Relaxed structures from a DFT study of Ga on As's site at the Ga core of the 30° Shockley partial in GaAs (F-43m)

They can include metastable forms and reference structures, such as a clean host or a free molecule. Learned potentials proposed many of the starting structures, and made any amorphous part.

The defect in the dipole's cell (As287Ga289, charge +2), relaxed in r2SCAN:
576
Lattice="21.4436 -19.6645 0.9696 20.3312 19.6645 -0.8532 0 0 16.0337" pbc="T T T"
As 12.498 9.394 -0.35
Ga 28.722 10.223 -0.291
As 17.193 6.134 -0.186
As 24.15 6.12 -0.16
Ga 19.512 6.942 -0.157
Ga 26.457 6.932 -0.214
As 19.485 9.397 -0.168
As 26.425 9.385 -0.216
Ga 14.827 10.213 -0.231
Ga 21.801 10.207 -0.165
As 14.853 12.677 -0.205
Ga 24.111 13.477 -0.157
Ga 17.259 3.683 -0.122
As 21.801 12.663 -0.127
Ga 17.183 13.486 -0.132
As 24.135 15.932 -0.079
As 17.264 15.944 -0.03
Ga 19.588 16.778 -0.016
As 12.968 -0.456 0.14
Ga 15.213 0.415 0.05
Ga 26.882 -2.873 0.227
Ga 12.986 -2.917 0.285
As 29.297 -6.951 0.402
As 31.689 -3.628 0.443
Ga 10.728 -6.305 0.468
Ga 31.637 -6.126 0.5
As 10.756 -3.896 0.474
As 8.39 -7.008 0.591
Ga 6.099 -2.901 0.715
Ga 34.05 -2.803 0.878
As 6.141 -0.427 0.857
Ga 3.905 0.444 0.967
As 41.232 -0.423 1.105
Ga 38.945 0.417 1.173
As 4.221 2.885 1.204
As 34.18 -0.36 1.288
Ga 6.583 3.687 1.266
As 6.639 6.143 1.37
Ga 34.493 3.761 1.514
As 34.528 6.199 1.543
Ga 8.985 6.926 1.559
Ga 11.332 10.24 1.626
As 11.428 2.808 1.682
As 32.197 2.993 1.673
As 13.69 6.126 1.726
Ga 29.91 6.994 1.667
As 29.891 9.433 1.689
As 9.582 -0.622 1.762
Ga 13.744 3.672 1.799
Ga 27.687 3.661 1.833
As 27.626 6.122 1.776
Ga 16.016 6.945 1.805
Ga 22.989 6.935 1.844
As 15.999 9.402 1.786
As 22.958 9.39 1.836
Ga 18.323 10.212 1.836
Ga 25.267 10.201 1.796
As 25.259 12.653 1.829
As 30.059 -0.416 1.946
As 25.387 2.847 1.895
As 18.431 2.858 1.906
Ga 20.744 3.671 1.913
As 20.677 6.125 1.856
As 18.337 12.67 1.876
Ga 20.656 13.486 1.889
As 23.223 -0.424 2.036
Ga 25.526 0.394 1.997
As 20.713 15.943 1.983
Ga 23.027 16.774 1.956
As 16.276 -0.414 2.11
Ga 11.766 0.396 2.074
Ga 18.575 0.409 2.063
As 18.735 -16.784 2.215
Ga 21.045 -15.954 2.176
As 21.051 -3.686 2.181
Ga 16.409 -2.867 2.213
Ga 23.369 -2.874 2.181
As 21.111 -13.5 2.256
Ga 16.502 -12.664 2.316
Ga 23.431 -12.684 2.263
As 16.505 -10.215 2.338
As 23.453 -10.228 2.291
Ga 18.815 -9.404 2.293
Ga 25.779 -9.419 2.334
As 18.792 -6.95 2.274
As 25.77 -6.962 2.306
Ga 21.106 -6.14 2.256
As 14.116 -3.703 2.304
As 28.057 -3.692 2.276
Ga 30.368 -2.823 2.343
Ga 14.156 -6.157 2.351
Ga 28.099 -6.152 2.379
Ga 9.555 -3.009 2.405
Ga 32.184 0.655 2.383
As 30.452 -10.264 2.487
Ga 11.876 -9.44 2.466
As 11.861 -6.998 2.493
As 32.799 -6.947 2.553
Ga 7.231 -6.201 2.61
As 7.248 -3.757 2.666
Ga 7.496 0.415 2.744
Ga 35.138 -6.158 2.761
As 35.202 -3.697 2.87
Ga 37.553 -2.891 2.946
As 2.836 -0.425 2.976
Ga 0.555 0.423 3.041
As 37.795 -0.435 3.156
Ga 35.511 0.37 3.261
As 7.797 2.827 3.258
As 35.62 2.859 3.467
Ga 10.172 3.586 3.608
As 10.164 6.07 3.596
Ga 33.38 6.996 3.565
Ga 31.089 3.848 3.685
As 31.052 6.262 3.677
Ga 12.493 6.928 3.704
As 12.494 9.403 3.659
Ga 28.736 10.223 3.713
As 14.927 2.854 3.846
As 28.845 2.859 3.831
As 17.188 6.128 3.826
As 24.159 6.122 3.843
Ga 26.465 6.944 3.785
As 19.486 9.396 3.843
As 26.431 9.396 3.786
Ga 14.825 10.217 3.779
Ga 21.803 10.209 3.845
As 14.844 12.681 3.814
As 21.918 2.852 3.924
Ga 17.253 3.672 3.892
Ga 24.222 3.667 3.896
Ga 19.509 6.939 3.854
As 21.812 12.667 3.883
Ga 17.174 13.486 3.883
Ga 24.127 13.485 3.852
As 24.179 15.945 3.931
As 26.63 -0.427 4.043
Ga 22.062 0.401 4.032
Ga 28.914 0.38 3.966
As 17.235 15.945 3.988
Ga 19.56 16.775 3.996
As 19.767 -0.417 4.056
Ga 15.057 0.41 4.086
As 22.187 -16.781 4.177
Ga 17.58 -15.959 4.233
Ga 24.516 -15.951 4.184
As 17.579 -3.689 4.212
As 24.532 -3.695 4.211
Ga 19.883 -2.869 4.176
Ga 26.85 -2.872 4.246
As 12.733 -0.436 4.196
As 17.643 -13.501 4.305
As 24.588 -13.497 4.271
Ga 19.954 -12.682 4.267
Ga 26.921 -12.686 4.333
As 19.969 -10.225 4.295
Ga 22.286 -9.412 4.291
As 15.328 -6.961 4.34
As 22.268 -6.956 4.27
Ga 24.591 -6.151 4.294
Ga 17.633 -6.141 4.279
Ga 12.941 -2.884 4.297
As 13.05 -10.235 4.439
As 26.953 -10.225 4.353
Ga 15.351 -9.41 4.353
As 29.299 -6.939 4.411
As 31.666 -3.592 4.401
Ga 29.289 -9.413 4.463
Ga 10.67 -6.14 4.484
Ga 31.629 -6.077 4.512
As 10.636 -3.661 4.497
As 8.383 -6.993 4.599
Ga 6.168 -2.902 4.72
As 6.418 -0.439 4.815
Ga 34.042 -2.846 4.868
Ga 4.094 0.417 4.938
Ga 32.252 0.648 4.867
As 41.155 -0.424 5.132
Ga 38.868 0.417 5.212
As 4.251 2.873 5.203
As 34.378 -0.432 5.286
Ga 6.599 3.678 5.26
As 6.649 6.138 5.367
Ga 34.512 3.755 5.485
As 34.536 6.195 5.548
As 32.229 2.974 5.636
Ga 8.989 6.93 5.56
Ga 11.326 10.257 5.634
As 11.386 2.786 5.713
As 13.676 6.116 5.739
Ga 29.904 7.007 5.706
As 29.89 9.444 5.71
Ga 13.723 3.651 5.816
Ga 27.667 3.694 5.81
As 27.615 6.146 5.786
Ga 16.006 6.938 5.815
Ga 22.994 6.932 5.849
As 15.992 9.398 5.796
As 22.959 9.385 5.844
Ga 18.318 10.208 5.845
Ga 25.269 10.192 5.805
As 25.256 12.644 5.844
As 30.235 -0.352 5.933
As 18.44 2.858 5.912
As 25.375 2.855 5.907
Ga 20.751 3.669 5.92
As 20.681 6.123 5.863
As 18.333 12.667 5.885
Ga 20.654 13.485 5.895
Ga 18.596 0.408 6.036
Ga 25.48 0.401 6.033
As 20.708 15.943 5.982
Ga 23.027 16.779 5.951
As 16.304 -0.42 6.058
As 23.19 -0.424 6.063
As 18.718 -16.785 6.226
Ga 21.033 -15.953 6.188
As 21.036 -3.688 6.197
Ga 16.414 -2.872 6.207
Ga 23.346 -2.875 6.192
As 21.105 -13.498 6.265
Ga 16.506 -12.664 6.321
Ga 23.425 -12.677 6.273
As 23.453 -10.221 6.299
Ga 18.815 -9.405 6.304
Ga 25.781 -9.409 6.344
As 18.788 -6.951 6.287
As 25.777 -6.95 6.313
Ga 14.162 -6.16 6.345
Ga 21.101 -6.142 6.268
As 14.121 -3.707 6.282
As 28.072 -3.663 6.276
Ga 30.397 -2.786 6.314
Ga 11.627 0.385 6.27
As 16.505 -10.215 6.35
Ga 11.876 -9.439 6.441
As 11.864 -6.999 6.435
Ga 28.107 -6.126 6.387
As 30.451 -10.26 6.493
As 32.784 -6.93 6.562
Ga 7.227 -6.214 6.628
Ga 9.524 -3.008 6.622
As 7.225 -3.774 6.713
Ga 35.122 -6.15 6.782
As 35.168 -3.69 6.897
As 2.873 -0.418 6.914
Ga 7.352 0.436 6.944
Ga 37.514 -2.879 6.964
Ga 0.585 0.421 6.994
As 37.705 -0.417 7.208
As 9.517 -0.615 7.252
Ga 35.408 0.443 7.346
As 7.759 2.853 7.287
As 35.6 2.902 7.484
Ga 10.15 3.604 7.63
As 10.154 6.082 7.606
Ga 33.373 7.001 7.567
Ga 31.089 3.733 7.67
As 31.072 6.184 7.674
Ga 12.485 6.937 7.713
As 12.486 9.414 7.667
Ga 28.723 10.224 7.726
As 28.809 2.904 7.818
As 17.194 6.134 7.832
Ga 26.457 6.935 7.804
As 26.426 9.387 7.802
Ga 14.819 10.22 7.789
As 14.835 12.684 7.826
Ga 28.986 0.469 7.883
As 14.949 2.853 7.851
As 21.915 2.851 7.939
Ga 17.262 3.682 7.896
Ga 24.22 3.669 7.909
As 24.151 6.122 7.857
Ga 19.514 6.941 7.861
As 19.485 9.396 7.851
Ga 21.802 10.205 7.853
As 21.802 12.661 7.891
Ga 17.168 13.489 7.889
Ga 24.112 13.474 7.861
As 24.136 15.93 7.94
As 26.696 -0.41 8.013
As 17.224 15.947 7.989
Ga 19.564 16.777 8.004
As 19.726 -0.415 8.077
Ga 15.215 0.414 8.068
Ga 22.029 0.398 8.055
As 22.194 -16.783 8.175
Ga 17.577 -15.957 8.247
Ga 24.523 -15.955 8.181
As 17.563 -3.684 8.226
As 24.529 -3.687 8.209
Ga 19.87 -2.868 8.191
Ga 26.846 -2.863 8.235
As 12.97 -0.456 8.157
As 17.641 -13.499 8.315
As 24.59 -13.5 8.27
Ga 19.952 -12.681 8.277
Ga 26.925 -12.695 8.334
As 19.971 -10.225 8.303
Ga 22.287 -9.411 8.3
As 22.272 -6.955 8.277
Ga 17.622 -6.139 8.29
Ga 24.593 -6.143 8.299
Ga 12.989 -2.916 8.302
As 13.029 -10.215 8.446
As 26.953 -10.231 8.358
Ga 15.34 -9.409 8.362
As 15.314 -6.956 8.352
As 29.295 -6.936 8.419
As 31.615 -3.569 8.406
Ga 29.285 -9.41 8.47
Ga 10.73 -6.303 8.485
Ga 31.619 -6.054 8.53
As 10.758 -3.895 8.491
As 8.391 -7.007 8.608
Ga 6.1 -2.901 8.733
Ga 33.974 -2.817 8.89
As 6.141 -0.427 8.873
Ga 3.904 0.443 8.983
As 41.224 -0.424 9.118
Ga 38.935 0.411 9.182
As 4.22 2.884 9.221
As 34.173 -0.372 9.308
Ga 6.583 3.686 9.282
As 6.637 6.142 9.386
Ga 34.491 3.758 9.517
As 34.528 6.198 9.554
Ga 8.982 6.927 9.574
Ga 11.315 10.267 9.646
As 11.428 2.809 9.698
As 32.195 2.994 9.685
As 13.688 6.132 9.739
Ga 29.911 6.998 9.684
As 29.892 9.436 9.707
As 9.583 -0.621 9.779
Ga 13.743 3.676 9.813
As 27.624 6.134 9.801
Ga 16.015 6.948 9.821
As 15.995 9.405 9.803
Ga 25.269 10.199 9.815
As 25.261 12.652 9.847
As 30.035 -0.386 9.906
As 18.433 2.858 9.924
As 25.385 2.854 9.918
Ga 20.746 3.67 9.931
Ga 27.683 3.677 9.855
As 20.678 6.124 9.873
Ga 22.991 6.935 9.862
As 22.959 9.389 9.854
Ga 18.319 10.214 9.852
As 18.332 12.673 9.892
Ga 20.652 13.485 9.905
Ga 25.525 0.401 10.009
As 20.705 15.943 9.994
Ga 23.022 16.773 9.97
As 16.278 -0.414 10.128
As 23.223 -0.421 10.057
Ga 11.766 0.397 10.091
Ga 18.577 0.408 10.082
As 18.73 -16.789 10.229
Ga 21.041 -15.957 10.192
As 21.047 -3.685 10.204
Ga 16.411 -2.867 10.232
Ga 23.363 -2.874 10.2
As 21.108 -13.502 10.271
Ga 16.502 -12.665 10.331
Ga 23.429 -12.686 10.279
As 23.451 -10.228 10.307
Ga 18.815 -9.404 10.309
Ga 25.776 -9.418 10.349
As 18.792 -6.951 10.291
As 25.769 -6.959 10.318
Ga 21.106 -6.139 10.273
As 14.117 -3.703 10.322
As 28.049 -3.673 10.253
As 16.505 -10.215 10.354
Ga 14.157 -6.157 10.368
Ga 28.094 -6.133 10.395
Ga 9.557 -3.009 10.422
Ga 30.363 -2.776 10.373
Ga 32.168 0.647 10.372
As 30.445 -10.263 10.502
Ga 11.877 -9.439 10.483
As 11.862 -6.996 10.511
As 32.755 -6.914 10.592
Ga 7.233 -6.202 10.627
As 7.25 -3.757 10.683
Ga 35.097 -6.142 10.789
Ga 7.495 0.415 10.76
As 35.111 -3.683 10.916
Ga 37.497 -2.888 10.974
As 2.832 -0.426 10.991
Ga 0.549 0.42 11.055
As 37.794 -0.437 11.172
Ga 35.52 0.387 11.263
As 7.797 2.827 11.275
As 35.622 2.872 11.473
Ga 10.171 3.587 11.624
As 10.164 6.071 11.611
Ga 33.382 6.993 11.578
Ga 31.092 3.848 11.696
As 31.053 6.262 11.693
Ga 12.491 6.933 11.716
As 12.489 9.407 11.669
Ga 28.736 10.223 11.732
As 28.85 2.857 11.849
As 17.187 6.127 11.84
Ga 26.465 6.944 11.81
As 26.432 9.397 11.809
Ga 14.819 10.224 11.794
As 14.835 12.689 11.826
Ga 28.925 0.373 11.942
As 14.927 2.855 11.86
As 21.919 2.853 11.945
Ga 17.252 3.672 11.908
Ga 24.222 3.669 11.916
As 24.159 6.123 11.864
Ga 19.508 6.939 11.87
As 19.486 9.396 11.857
Ga 21.803 10.209 11.861
As 21.813 12.668 11.897
Ga 17.165 13.489 11.898
Ga 24.127 13.485 11.868
As 24.18 15.946 11.943
As 17.221 15.949 11.998
Ga 19.552 16.775 12.007
As 19.768 -0.417 12.076
As 26.638 -0.425 12.057
Ga 15.057 0.411 12.102
Ga 22.064 0.401 12.051
As 22.183 -16.784 12.192
Ga 17.583 -15.955 12.246
Ga 24.511 -15.956 12.2
As 17.58 -3.688 12.233
As 24.543 -3.694 12.23
Ga 19.883 -2.87 12.198
Ga 26.868 -2.871 12.225
As 12.733 -0.435 12.213
As 17.645 -13.498 12.32
As 24.581 -13.504 12.287
Ga 19.955 -12.68 12.283
Ga 26.912 -12.697 12.349
As 19.969 -10.223 12.311
Ga 22.288 -9.411 12.307
As 22.27 -6.955 12.287
Ga 17.634 -6.141 12.296
Ga 24.593 -6.15 12.306
Ga 31.709 -3.534 12.282
Ga 12.941 -2.884 12.315
As 26.941 -10.24 12.367
Ga 15.352 -9.41 12.369
As 15.329 -6.961 12.357
As 29.289 -6.971 12.416
As 13.051 -10.237 12.455
Ga 29.271 -9.431 12.477
Ga 10.671 -6.141 12.502
As 10.637 -3.662 12.514
As 8.383 -6.993 12.617
Ga 31.571 -5.99 12.582
Ga 6.169 -2.902 12.734
As 6.416 -0.439 12.831
Ga 32.309 0.652 12.853
Ga 33.958 -2.764 12.997
Ga 4.092 0.417 12.953
As 41.153 -0.424 13.149
Ga 38.866 0.419 13.23
As 4.249 2.872 13.219
As 34.444 -0.379 13.323
Ga 6.598 3.675 13.276
As 6.647 6.135 13.382
Ga 34.517 3.756 13.5
As 32.233 2.973 13.648
As 34.538 6.196 13.564
Ga 8.988 6.925 13.577
As 11.385 2.786 13.729
Ga 29.906 7.003 13.723
As 29.89 9.44 13.728
Ga 11.332 10.24 13.658
Ga 13.723 3.651 13.83
Ga 27.675 3.675 13.832
As 13.675 6.114 13.751
As 27.62 6.132 13.809
Ga 16.006 6.937 13.829
As 15.993 9.397 13.806
Ga 25.267 10.195 13.824
As 30.29 -0.376 13.911
As 18.438 2.858 13.929
As 25.378 2.851 13.927
Ga 20.749 3.671 13.937
As 20.679 6.124 13.879
Ga 22.991 6.933 13.867
As 22.957 9.387 13.861
Ga 18.319 10.208 13.858
As 25.255 12.646 13.861
As 18.337 12.667 13.893
Ga 20.656 13.486 13.908
Ga 25.489 0.397 14.045
As 20.713 15.945 13.989
Ga 23.03 16.78 13.962
As 16.303 -0.42 14.075
As 23.197 -0.425 14.083
Ga 18.594 0.408 14.054
As 18.716 -16.782 14.242
Ga 21.032 -15.953 14.204
As 21.045 -3.687 14.217
Ga 16.412 -2.872 14.225
Ga 23.36 -2.876 14.209
As 21.104 -13.498 14.282
Ga 16.508 -12.662 14.338
Ga 23.425 -12.678 14.29
As 23.452 -10.222 14.317
Ga 18.816 -9.403 14.321
As 25.774 -6.954 14.33
As 18.79 -6.95 14.305
Ga 21.104 -6.141 14.285
As 14.119 -3.708 14.3
As 28.112 -3.689 14.266
Ga 11.626 0.385 14.286
As 16.507 -10.213 14.367
Ga 25.78 -9.416 14.359
Ga 14.161 -6.161 14.362
Ga 28.113 -6.163 14.391
As 30.452 -10.267 14.506
Ga 11.877 -9.443 14.458
As 11.864 -7.002 14.452
Ga 30.397 -2.758 14.529
As 32.788 -6.96 14.56
Ga 7.226 -6.214 14.646
Ga 9.523 -3.008 14.639
As 7.224 -3.774 14.728
Ga 35.114 -6.146 14.798
As 35.202 -3.68 14.916
As 2.873 -0.417 14.93
Ga 37.538 -2.874 14.995
Ga 0.585 0.423 15.012
Ga 7.351 0.435 14.961
As 37.718 -0.411 15.235
As 9.516 -0.615 15.268
As 7.759 2.853 15.304
Ga 35.434 0.486 15.38
As 35.609 2.931 15.512
Ga 10.149 3.602 15.648
As 10.156 6.079 15.624
Ga 33.375 6.996 15.585
Ga 31.098 3.724 15.686
As 31.072 6.176 15.691
Ga 12.491 6.925 15.731
As 28.83 2.859 15.834
Ga 29.01 0.403 15.918
As 14.947 2.853 15.867
Ga 24.219 3.668 15.925
As 26.707 -0.427 16.028
As 21.913 2.851 15.955
As 19.726 -0.415 16.093
Ga 22.028 0.398 16.069
As 22.193 -16.782 16.191
Ga 24.523 -15.955 16.197
As 17.563 -3.684 16.242
As 24.555 -3.694 16.226
Ga 19.87 -2.867 16.206
Ga 17.589 -15.944 16.267
As 17.646 -13.491 16.333
As 24.59 -13.501 16.287
Ga 19.957 -12.676 16.295
As 19.973 -10.221 16.321
Ga 22.29 -9.41 16.318
As 22.274 -6.954 16.295
Ga 24.597 -6.15 16.317
Ga 17.621 -6.139 16.306
Ga 26.925 -12.699 16.351
As 26.953 -10.235 16.375
Ga 15.339 -9.41 16.379
As 15.313 -6.958 16.368
As 13.029 -10.22 16.464
Ga 29.288 -9.426 16.485
